Relaxed surfaces of PdP7B5O26 (P2)

Miller indices refer to the conventional cell with roughly a = 4.4 Å, b = 23.6 Å, c = 4.3 Å, beta = 90.0°. A slab's termination, or an adsorbate's site, needn't be the most stable one. Unless it was free, the lattice is the bulk crystal's, which may come from another functional.

A (001) slab (15 B, 78 O, 21 P and 3 Pd atoms), relaxed in r2SCAN with the first 45 atoms held:
117
Lattice="4.3783 0 0 0 23.3382 0 0 0 27.3402" pbc="T T F"
O 1.501 3.072 11.48
O 0.548 6.376 11.539
O 1.528 9.705 11.467
O 0.547 13.034 11.539
O 1.528 16.363 11.467
O 0.594 19.661 11.546
O 3.181 1.373 11.832
O 3.265 21.506 11.86
O 3.262 8.015 11.981
O 3.262 14.674 11.981
P 2.124 2.184 12.585
B 4.313 7.16 12.585
P 2.124 8.826 12.585
B 4.313 13.818 12.585
P 2.124 15.485 12.585
P 4.313 20.756 12.585
Pd 4.313 23.322 12.585
O 0.987 8.015 13.189
O 0.987 14.674 13.189
O 1.068 1.373 13.338
O 0.983 21.506 13.311
O 3.7 6.376 13.631
O 3.701 13.034 13.631
O 3.655 19.661 13.624
O 2.747 3.072 13.691
O 2.72 9.705 13.703
O 2.721 16.363 13.703
O 1.058 4.69 14.141
O 1.056 11.345 14.145
O 1.052 17.996 14.139
B 2.108 3.838 14.749
P 4.297 5.498 14.749
B 2.108 10.489 14.749
P 4.297 12.155 14.749
B 2.108 17.146 14.749
P 4.297 18.807 14.749
O 3.158 4.69 15.357
O 3.16 11.345 15.352
O 3.164 17.996 15.359
O 1.469 3.072 15.807
O 1.496 9.705 15.795
O 1.495 16.363 15.794
O 0.516 6.376 15.866
O 0.515 13.034 15.866
O 0.561 19.661 15.873
O 1.566 9.741 7.068
O 1.572 16.4 7.078
O 1.205 2.981 7.237
O 2.859 1.183 7.623
O 3.356 21.554 7.589
O 3.437 8.094 7.695
O 3.451 14.753 7.694
P 2.163 8.928 8.103
P 2.177 15.585 8.104
P 0.15 20.785 8.216
Pd 4.191 0.006 8.337
P 1.88 2.197 8.29
B 4.301 14.103 8.541
B 4.285 7.447 8.551
O 1.208 7.792 8.729
O 1.223 14.44 8.727
O 0.9 1.353 9.183
O 0.833 21.805 9.169
O 3.768 6.399 9.287
O 3.781 13.051 9.28
O 3.757 19.683 9.285
O 2.691 3.007 9.353
O 2.727 9.647 9.383
O 2.74 16.294 9.391
O 1.102 4.701 9.804
O 1.099 11.338 9.806
O 1.125 17.998 9.808
B 2.134 3.814 10.398
P 4.35 5.492 10.421
B 2.145 10.468 10.384
P 4.354 12.15 10.416
B 2.161 17.124 10.386
P 4.354 18.797 10.391
O 3.203 4.674 10.981
O 3.202 11.341 10.984
O 3.23 17.972 11.005
O 3.16 1.335 16.126
O 3.249 21.514 16.22
O 3.217 7.996 16.366
O 3.216 14.673 16.36
P 2.097 2.135 16.86
P 2.068 8.817 16.916
P 2.054 15.471 16.916
Pd 4.299 23.268 16.89
B 4.288 7.127 16.955
B 4.271 13.785 16.951
P 4.27 20.714 16.956
O 0.943 8.016 17.533
O 0.934 14.662 17.531
O 1.061 1.346 17.641
O 0.944 21.529 17.621
O 3.686 12.964 17.947
O 3.636 19.631 17.943
O 2.766 3.049 17.964
O 3.741 6.297 17.967
O 2.642 9.727 18.052
O 2.599 16.39 18.059
O 0.957 4.462 18.542
O 0.821 11.111 18.616
O 0.752 17.763 18.611
B 2.253 4.083 18.715
B 2.123 10.77 18.792
B 2.059 17.427 18.789
P 4.356 5.552 19.209
P 4.245 12.251 19.234
P 4.195 18.898 19.268
O 3.105 4.68 19.612
O 2.97 11.424 19.644
O 2.896 18.099 19.634
O 0.57 6.348 20.261
O 0.463 13.078 20.259
O 0.417 19.708 20.292

A (001) slab (15 B, 78 O, 21 P and 3 Pd atoms), relaxed in r2SCAN with the first 82 atoms held:
117
Lattice="4.3783 0 0 0 23.3382 0 0 0 31.6484" pbc="T T F"
O 1.501 3.072 11.467
O 0.548 6.376 11.527
O 1.528 9.705 11.455
O 1.528 16.363 11.455
O 0.594 19.661 11.533
O 3.181 1.373 11.82
O 3.265 21.506 11.847
O 3.262 8.015 11.969
O 3.262 14.674 11.969
P 2.124 2.184 12.573
B 4.313 7.16 12.573
P 2.124 8.826 12.573
B 4.313 13.818 12.573
P 2.124 15.485 12.573
P 4.313 20.756 12.573
Pd 4.313 23.322 12.573
O 0.987 8.015 13.177
O 0.987 14.674 13.177
O 1.068 1.373 13.326
O 0.983 21.506 13.298
O 3.7 6.376 13.619
O 3.701 13.034 13.619
O 3.655 19.661 13.612
O 2.747 3.072 13.678
O 2.72 9.705 13.691
O 2.721 16.363 13.691
O 1.058 4.69 14.128
O 1.056 11.345 14.133
O 1.052 17.996 14.126
B 2.108 3.838 14.736
P 4.297 5.498 14.736
B 2.108 10.489 14.736
P 4.297 12.155 14.736
B 2.108 17.146 14.736
P 4.297 18.807 14.736
O 3.158 4.69 15.344
O 3.16 11.345 15.34
O 3.164 17.996 15.346
O 1.469 3.072 15.794
O 1.496 9.705 15.782
O 1.495 16.363 15.782
O 0.516 6.376 15.854
O 0.515 13.034 15.854
O 0.561 19.661 15.861
O 3.148 1.373 16.147
O 3.233 21.506 16.174
O 3.229 8.015 16.296
O 3.229 14.674 16.296
P 2.092 2.184 16.9
B 4.281 7.16 16.9
P 2.092 8.826 16.9
B 4.281 13.818 16.9
P 2.092 15.485 16.9
P 4.281 20.756 16.9
Pd 4.281 23.322 16.9
O 0.954 8.015 17.504
O 0.954 14.674 17.504
O 0.951 21.506 17.625
O 1.035 1.373 17.653
O 3.668 6.376 17.946
O 3.669 13.034 17.946
O 3.622 19.661 17.939
O 2.715 3.072 18.006
O 2.688 9.705 18.018
O 2.689 16.363 18.018
O 1.025 4.69 18.456
O 1.024 11.345 18.46
O 1.019 17.996 18.454
B 2.076 3.838 19.064
P 4.265 5.498 19.064
B 2.076 10.489 19.064
P 4.265 12.155 19.064
B 2.076 17.146 19.064
P 4.265 18.807 19.064
O 3.126 4.69 19.671
O 3.127 11.345 19.667
O 3.132 17.996 19.673
O 1.463 9.705 20.109
O 1.463 16.363 20.109
O 0.483 6.376 20.181
O 0.483 13.034 20.181
O 0.529 19.661 20.188
O 3.707 21.91 6.647
P 0.541 21.059 7.054
O 1.142 3.098 7.242
O 2.892 1.383 7.451
Pd 4.288 0.148 7.904
P 1.9 2.294 8.235
O 1.192 21.926 8.158
O 0.932 1.32 9.021
O 3.69 19.658 9.223
O 2.681 3.03 9.34
O 3.721 6.416 9.26
O 1.082 4.708 9.814
O 1.208 18.057 9.883
P 4.303 5.575 10.343
P 4.329 18.923 10.285
B 2.127 3.89 10.399
B 2.067 17.451 10.747
O 3.204 4.673 10.993
O 3.358 17.804 10.97
O 3.139 14.612 20.642
O 3.067 7.85 20.738
B 4.356 7.437 20.893
B 4.248 13.947 21.236
P 2.038 8.922 21.269
P 2.089 15.598 21.322
O 0.833 8.067 21.77
O 0.915 14.69 21.821
O 3.713 12.98 22.299
O 2.678 9.672 22.404
O 2.681 16.389 22.402
O 0.918 11.139 22.898
B 2.192 10.87 23.154
P 4.317 12.347 23.543
O 3.097 11.381 23.986
O 0.596 13.004 24.643

A (171) slab (25 B, 130 O, 35 P and 5 Pd atoms), relaxed in r2SCAN with the first 78 atoms held:
195
Lattice="6.1789 0 0 2.838 31.7071 0 0 0 25.7403" pbc="T T F"
O 0.436 1.333 11.659
O 4.367 3.582 11.71
O 6.579 5.859 11.656
O 4.331 8.107 11.707
O 6.542 10.375 11.654
O 4.323 12.586 11.709
O 7.34 21.723 11.744
O 3.342 23.99 11.67
O 7.277 26.238 11.717
O 3.309 28.515 11.663
O 7.241 30.763 11.713
O 6.419 14.982 11.83
O 3.335 19.363 11.8
O 1.927 12.206 12.122
Pd 6.179 17.166 12.137
O 5.898 19.089 12.098
O 2.905 0.838 12.198
O 2.028 3.152 12.178
O 2.869 5.364 12.194
O 1.992 7.678 12.174
O 2.834 9.89 12.181
O 2.885 14.602 12.243
O 4.946 21.306 12.197
O 5.819 23.498 12.206
O 4.937 25.808 12.184
O 5.779 28.019 12.201
O 4.902 30.333 12.181
P 1.67 1.683 12.477
B 3.197 3.944 12.475
P 1.635 6.209 12.474
B 3.161 8.469 12.47
P 1.599 10.729 12.466
P 4.616 19.824 12.498
B 6.143 22.079 12.49
P 4.58 24.338 12.485
B 6.107 26.6 12.481
P 4.544 28.864 12.481
B 6.071 31.125 12.478
P 3.125 13.202 12.657
O 3.525 3.784 13.913
O 3.488 8.3 13.911
O 6.467 21.915 13.927
O 6.435 26.439 13.92
O 6.399 30.965 13.916
O 1.313 1.507 13.967
O 1.278 6.032 13.964
O 1.27 10.511 13.966
O 4.287 19.647 14.001
O 4.224 24.162 13.974
O 4.187 28.688 13.97
O 3.366 12.907 14.087
O 6.46 17.288 14.057
O 5.153 1.077 14.435
O 5.117 5.603 14.43
O 5.96 7.815 14.438
O 5.053 10.131 14.379
Pd 3.125 15.09 14.394
O 2.844 17.014 14.355
O 8.062 23.732 14.441
O 8.027 28.258 14.438
O 5.995 3.289 14.451
O 6.011 12.526 14.5
O 1.892 19.231 14.454
O 2.765 21.422 14.462
O 2.726 25.944 14.458
O 8.869 30.47 14.455
B 6.323 1.869 14.731
P 4.76 4.133 14.731
B 6.287 6.394 14.727
P 4.724 8.654 14.723
B 3.089 20.004 14.747
P 7.706 22.263 14.742
B 3.054 24.524 14.738
P 7.67 26.788 14.738
B 3.018 29.05 14.735
P 7.634 31.314 14.734
P 7.742 17.748 14.755
P 6.251 11.126 14.914
O 0.397 0.898 7.097
O 6.549 5.43 7.094
O 6.503 9.95 7.097
O 6.4 14.367 7.133
O 3.232 28.087 7.091
O 5.136 22.757 7.317
O 2.84 23.704 7.357
O 2.107 2.687 7.627
O 2.062 7.233 7.624
O 2.004 11.772 7.614
O 1.796 16.315 7.57
Pd 7.063 22.916 7.621
O 4.996 29.821 7.625
O 4.897 25.233 7.669
O 2.846 0.355 7.806
O 2.828 4.913 7.811
O 2.791 9.456 7.813
O 2.706 14.009 7.84
O 5.651 27.459 7.804
P 1.535 1.235 7.928
P 1.504 5.773 7.925
P 1.462 10.308 7.916
P 1.357 14.852 7.889
O 2.464 18.788 7.923
P 4.376 28.391 7.927
P 4.22 23.797 7.951
B 2.865 3.613 8.245
B 2.826 8.152 8.239
B 2.745 12.702 8.238
P 2.935 17.352 8.199
B 5.73 30.767 8.247
B 5.679 26.172 8.275
O 6.628 21.711 9.224
O 3.623 3.28 9.347
O 3.586 7.815 9.341
O 3.508 12.335 9.347
O 6.524 25.882 9.338
O 6.485 30.453 9.359
O 1.314 1.168 9.481
O 1.284 5.705 9.479
O 1.242 10.245 9.476
O 7.336 14.761 9.487
O 4.18 23.748 9.493
O 4.157 28.33 9.478
O 2.953 17.197 9.732
O 5.129 0.703 9.914
O 5.099 5.232 9.912
O 5.058 9.761 9.913
O 5.917 11.99 9.94
O 4.931 14.293 9.885
Pd 2.94 19.247 9.901
O 2.848 21.225 9.942
O 7.967 27.889 9.921
O 6.007 2.929 9.961
O 5.973 7.459 9.958
O 2.769 25.626 9.975
O 8.871 30.104 9.961
O 5.791 16.704 10.071
O 8.003 23.486 10.052
B 0.146 1.509 10.237
B 6.293 6.033 10.236
P 4.746 8.298 10.246
B 6.247 10.556 10.22
P 4.684 12.816 10.219
P 7.681 26.422 10.247
B 2.997 28.684 10.241
P 4.783 3.777 10.251
P 7.738 21.964 10.26
B 3.04 24.182 10.283
P 7.65 30.957 10.251
P 6.154 15.299 10.401
O 5.767 15.1 15.556
O 0.442 1.705 16.135
O 6.584 6.218 16.123
O 3.348 24.363 16.149
O 3.315 28.886 16.141
O 4.272 3.922 16.183
O 4.41 8.429 16.198
O 3.389 19.835 16.166
O 7.224 22.043 16.202
O 7.189 26.571 16.193
O 7.152 31.098 16.188
O 2.873 10.382 16.334
O 7.334 17.56 16.261
O 6.407 10.982 16.371
Pd 5.95 13.332 16.352
O 3.394 15.351 16.363
O 2.849 1.17 16.619
B 2.995 4.365 16.606
O 2.812 5.707 16.617
O 1.986 8.036 16.602
B 5.952 22.467 16.621
O 5.754 23.815 16.631
B 5.913 26.998 16.613
O 5.721 28.346 16.625
B 5.875 31.53 16.607
B 6.072 17.968 16.696
O 5.801 19.29 16.687
P 4.865 15.536 16.761
O 2.005 3.488 16.859
O 4.963 21.603 16.915
O 4.922 26.132 16.879
O 4.883 30.662 16.864
P 1.545 6.587 17.115
P 3.107 9.118 17.059
O 5.122 17.049 17.087
P 1.569 1.985 17.167
P 4.504 20.103 17.198
P 4.477 24.626 17.175
P 4.442 29.157 17.171
O 5.337 14.6 17.878
O 1.236 1.726 18.545
O 1.236 6.428 18.516
O 3.434 9.015 18.483
O 4.162 19.838 18.578
O 4.144 24.372 18.557
O 4.109 28.904 18.551

A (17-1) slab (25 B, 130 O, 35 P and 5 Pd atoms), relaxed in r2SCAN with the first 77 atoms held:
195
Lattice="6.1328 0 0 -2.8131 31.8167 0 0 0 25.6892" pbc="T T F"
B -0.036 0.716 10.887
P 1.515 2.983 10.882
B 0 5.252 10.879
P 1.551 7.524 10.878
B 0.036 9.794 10.875
P 1.587 12.066 10.875
B 0.072 14.335 10.872
P 1.624 16.607 10.871
B 0.109 18.876 10.868
P 1.66 21.144 10.863
P -1.334 30.27 10.896
P 0.145 23.623 11.055
O 1.137 1.552 11.239
O 0.304 3.879 11.207
O 1.171 6.093 11.23
O 0.34 8.421 11.203
O 1.207 10.635 11.226
O 0.376 12.963 11.2
O 1.244 15.176 11.223
O 0.412 17.504 11.196
O 1.287 19.712 11.216
O 0.411 22.004 11.192
O -2.556 31.154 11.247
O -1.552 28.805 11.282
O 1.399 24.327 11.4
O 4.923 1.13 11.694
O 4.962 5.666 11.69
O 2.762 7.916 11.748
O 4.998 10.208 11.687
O 2.799 12.458 11.745
O -1.099 14.749 11.684
O 2.835 16.999 11.741
O -1.07 19.287 11.675
O 2.908 21.537 11.696
O -1.11 24.021 11.731
O 1.914 28.444 11.672
O 2.727 3.375 11.751
O -0.113 30.687 11.751
Pd 0.145 25.506 12.799
P 4.545 0.884 13.148
B 3.03 3.152 13.145
P 4.581 5.424 13.144
B 3.066 7.694 13.141
P 4.618 9.966 13.141
B 3.103 12.236 13.138
P 4.654 14.508 13.138
B 3.139 16.776 13.134
P -1.443 19.044 13.129
P 1.696 28.17 13.162
B 0.181 30.433 13.153
P 3.175 21.524 13.321
O 3.334 1.78 13.473
O 4.201 3.993 13.496
O 3.37 6.321 13.469
O 4.237 8.535 13.492
O 3.407 10.863 13.466
O 4.274 13.077 13.489
O 3.442 15.404 13.462
O 4.318 17.613 13.482
O 3.441 19.904 13.458
O 1.478 26.705 13.548
O 0.474 29.054 13.513
O 1.354 31.269 13.505
O -1.703 22.228 13.666
O 1.931 12.65 13.95
O 1.96 17.187 13.941
O -1.189 26.344 13.938
O 5.757 1.276 14.017
O 1.859 3.566 13.956
O -0.34 5.817 14.014
O 1.895 8.108 13.953
O -0.304 10.358 14.011
O -0.267 14.9 14.007
O -0.194 19.438 13.962
O 1.92 21.921 13.997
O 2.918 28.587 14.017
O -0.992 30.847 13.96
O 4.914 0.376 7.145
O 5.081 5.334 7.067
O 5.124 9.916 7.061
O -0.968 14.486 7.057
O -0.916 19.047 7.056
O -0.893 23.638 7.064
P 4.777 9.677 8.44
P 4.816 14.234 8.434
P -1.28 18.797 8.428
P -1.28 23.402 8.433
P 4.739 5.112 8.451
P 4.692 0.435 8.58
P 3.333 25.847 8.617
Pd 0.444 29.559 8.634
O 4.29 3.629 8.794
O 4.312 8.195 8.769
O 4.342 12.756 8.756
O 4.371 17.323 8.753
O -1.735 21.905 8.754
O 3.592 19.669 8.945
O 3.447 1.404 8.961
B 3.292 2.74 9.026
O 3.469 5.975 8.957
B 3.312 7.316 9.009
O 3.508 10.535 8.955
B 3.345 11.874 9.002
O 3.547 15.097 8.952
B 3.38 16.433 8.996
B 3.42 21.008 8.985
O 3.638 24.257 8.995
O -1.625 26.708 9.142
O 1.591 30.902 9.331
O 2.017 3.205 9.435
O 2.042 7.766 9.431
O 2.076 12.319 9.428
O 2.109 16.874 9.428
O 2.132 21.418 9.426
O 2.089 26.245 9.43
O -1.096 30.483 9.386
O 5.85 0.959 9.483
O -0.279 5.442 9.48
O -0.243 9.986 9.477
O -0.206 14.535 9.474
O -0.17 19.088 9.479
O -0.086 23.621 9.457
Pd 3.232 27.67 10.438
Pd 3.147 23.403 15.026
B -0.095 1.069 15.436
P 1.452 3.329 15.416
B -0.058 5.61 15.437
P 1.488 7.872 15.414
B -0.026 10.155 15.437
P 1.511 12.425 15.414
B -0.023 14.705 15.448
P 1.634 16.932 15.434
P -1.449 26.085 15.418
B 3.191 28.362 15.437
P -1.397 30.609 15.415
P 0.046 19.386 15.603
O 1.12 1.886 15.744
O 0.242 4.206 15.714
O 1.155 6.427 15.739
O 0.28 8.75 15.711
O 1.181 10.978 15.736
O 0.296 13.298 15.703
O 1.195 15.522 15.743
O 0.352 17.837 15.725
O -2.607 31.484 15.721
O -1.644 24.618 15.793
O 3.472 26.951 15.772
O -1.727 29.166 15.755
O 1.231 20.212 15.99
O 1.687 24.1 16.044
O 4.886 1.443 16.199
O 4.92 5.981 16.194
O 4.949 10.516 16.187
O -1.177 15.086 16.193
O 2.843 17.367 16.231
O -1.224 19.888 16.206
O 2.039 28.747 16.205
O 2.617 3.829 16.313
O 2.655 8.367 16.308
O 2.672 12.923 16.31
O -0.255 26.613 16.287
O -0.232 31.106 16.318
Pd -0.102 21.421 17.188
B 3.355 3.48 17.427
B 3.39 8.019 17.427
B 3.429 12.56 17.414
B 0.465 26.244 17.397
B 0.504 30.762 17.429
P 1.66 23.97 17.616
P 4.731 10.394 17.746
P 4.672 1.313 17.753
P 4.706 5.851 17.75
P 4.777 14.937 17.76
P 1.817 28.598 17.751
O 3.356 2.199 17.887
O 3.39 6.737 17.883
O 3.411 11.273 17.863
O 0.44 24.955 17.879
O 0.504 29.479 17.899
O 4.139 4.406 18.027
O 4.17 8.946 18.027
O 4.247 13.459 17.989
O 3.43 15.735 18.03
P 3.148 17.323 17.974
O 1.187 22.56 18.039
O 1.259 27.143 18.022
O 1.29 31.684 18.032
O 4.395 18.074 18.144
O 2.922 24.306 18.293
O -0.18 15.232 18.55
O 5.809 1.653 18.583
O -0.287 6.195 18.575
O -0.261 10.739 18.568
O 1.847 17.65 18.562
O 2.953 28.924 18.595

A (17-1) slab (25 B, 130 O, 35 P and 5 Pd atoms), relaxed in r2SCAN with the first 77 atoms held:
195
Lattice="6.1328 0 0 -2.8131 31.8167 0 0 0 25.6892" pbc="T T F"
B -0.036 0.716 10.887
P 1.515 2.983 10.882
B 0 5.252 10.879
P 1.551 7.524 10.878
B 0.036 9.794 10.875
P 1.587 12.066 10.875
B 0.072 14.335 10.872
P 1.624 16.607 10.871
B 0.109 18.876 10.868
P 1.66 21.144 10.863
P -1.334 30.27 10.896
P 0.145 23.623 11.055
O 1.137 1.552 11.239
O 0.304 3.879 11.207
O 1.171 6.093 11.23
O 0.34 8.421 11.203
O 1.207 10.635 11.226
O 0.376 12.963 11.2
O 1.244 15.176 11.223
O 0.412 17.504 11.196
O 1.287 19.712 11.216
O 0.411 22.004 11.192
O -2.556 31.154 11.247
O -1.552 28.805 11.282
O 1.399 24.327 11.4
O 4.923 1.13 11.694
O 4.962 5.666 11.69
O 2.762 7.916 11.748
O 4.998 10.208 11.687
O 2.799 12.458 11.745
O -1.099 14.749 11.684
O 2.835 16.999 11.741
O -1.07 19.287 11.675
O 2.908 21.537 11.696
O -1.11 24.021 11.731
O 1.914 28.444 11.672
O 2.727 3.375 11.751
O -0.113 30.687 11.751
Pd 0.145 25.506 12.799
P 4.545 0.884 13.148
B 3.03 3.152 13.145
P 4.581 5.424 13.144
B 3.066 7.694 13.141
P 4.618 9.966 13.141
B 3.103 12.236 13.138
P 4.654 14.508 13.138
B 3.139 16.776 13.134
P -1.443 19.044 13.129
P 1.696 28.17 13.162
B 0.181 30.433 13.153
P 3.175 21.524 13.321
O 3.334 1.78 13.473
O 4.201 3.993 13.496
O 3.37 6.321 13.469
O 4.237 8.535 13.492
O 3.407 10.863 13.466
O 4.274 13.077 13.489
O 3.442 15.404 13.462
O 4.318 17.613 13.482
O 3.441 19.904 13.458
O 1.478 26.705 13.548
O 0.474 29.054 13.513
O 1.354 31.269 13.505
O -1.703 22.228 13.666
O 1.931 12.65 13.95
O 1.96 17.187 13.941
O -1.189 26.344 13.938
O 5.757 1.276 14.017
O 1.859 3.566 13.956
O -0.34 5.817 14.014
O 1.895 8.108 13.953
O -0.304 10.358 14.011
O -0.267 14.9 14.007
O -0.194 19.438 13.962
O 1.92 21.921 13.997
O 2.918 28.587 14.017
O -0.992 30.847 13.96
O 4.907 0.385 7.147
O 5.077 5.324 7.068
O 5.123 9.914 7.061
O -0.967 14.487 7.057
O -0.911 19.052 7.055
O -0.878 23.646 7.062
P 4.777 9.674 8.441
P 4.816 14.236 8.433
P -1.279 18.805 8.426
P -1.278 23.423 8.429
P 4.737 5.103 8.453
P 4.69 0.423 8.583
P 3.342 25.884 8.568
O 4.367 17.331 8.75
O 4.29 3.621 8.8
O 4.312 8.193 8.771
O 4.341 12.758 8.756
O -1.745 21.927 8.752
Pd 0.505 29.434 8.827
O 3.597 19.682 8.942
O 3.446 1.392 8.978
B 3.293 2.729 9.031
O 3.469 5.971 8.959
B 3.313 7.312 9.01
O 3.508 10.535 8.956
B 3.346 11.875 9.002
O 3.549 15.101 8.952
B 3.38 16.438 8.994
B 3.42 21.022 8.982
O 3.654 24.295 8.986
O -1.626 26.753 9.12
O 1.62 30.888 9.337
O 2.018 3.2 9.436
O 2.042 7.764 9.431
O 2.075 12.319 9.429
O 2.108 16.875 9.428
O 2.129 21.421 9.427
O 2.096 26.279 9.39
O -1.066 30.46 9.388
O 5.85 0.955 9.484
O -0.28 5.439 9.48
O -0.243 9.985 9.477
O -0.206 14.535 9.475
O -0.17 19.089 9.48
O -0.084 23.625 9.46
Pd 3.228 27.686 10.418
Pd 3.144 23.395 15.034
B -0.093 1.07 15.434
P 1.451 3.33 15.415
B -0.059 5.611 15.436
P 1.488 7.872 15.414
B -0.026 10.155 15.436
P 1.511 12.424 15.414
B -0.023 14.704 15.447
P 1.634 16.931 15.434
P -1.451 26.084 15.417
B 3.192 28.362 15.435
P -1.398 30.61 15.413
P 0.043 19.385 15.602
O 1.12 1.886 15.744
O 0.242 4.206 15.714
O 1.155 6.427 15.739
O 0.28 8.75 15.711
O 1.181 10.978 15.737
O 0.296 13.298 15.703
O 1.196 15.522 15.743
O 0.352 17.836 15.725
O -2.607 31.484 15.722
O -1.65 24.62 15.797
O 3.472 26.954 15.773
O -1.726 29.167 15.756
O 1.226 20.215 15.991
O 1.673 24.073 16.056
O 4.887 1.445 16.2
O 4.92 5.981 16.194
O 4.949 10.516 16.187
O -1.176 15.086 16.193
O 2.842 17.367 16.232
O -1.228 19.882 16.205
O 2.041 28.752 16.205
O 2.617 3.829 16.313
O 2.655 8.367 16.309
O 2.671 12.923 16.31
O -0.255 26.612 16.285
O -0.233 31.109 16.318
Pd -0.112 21.414 17.193
B 3.355 3.482 17.427
B 3.39 8.02 17.426
B 3.429 12.56 17.414
B 0.464 26.245 17.396
B 0.502 30.763 17.428
P 1.645 23.96 17.627
P 4.732 10.395 17.746
P 1.815 28.599 17.748
P 4.669 1.314 17.751
P 4.706 5.853 17.75
P 4.777 14.937 17.76
O 3.355 2.2 17.888
O 3.39 6.737 17.883
O 3.411 11.273 17.864
O 0.437 24.961 17.885
O 0.502 29.481 17.899
O 4.139 4.406 18.027
O 4.17 8.946 18.027
O 4.247 13.459 17.989
O 3.429 15.734 18.029
P 3.143 17.321 17.974
O 1.26 27.146 18.02
O 1.29 31.684 18.032
O 1.146 22.564 18.072
O 4.386 18.076 18.152
O 2.909 24.283 18.307
O 5.807 1.653 18.583
O -0.287 6.194 18.575
O -0.261 10.739 18.568
O -0.182 15.233 18.551
O 1.839 17.645 18.561
O 2.95 28.927 18.595
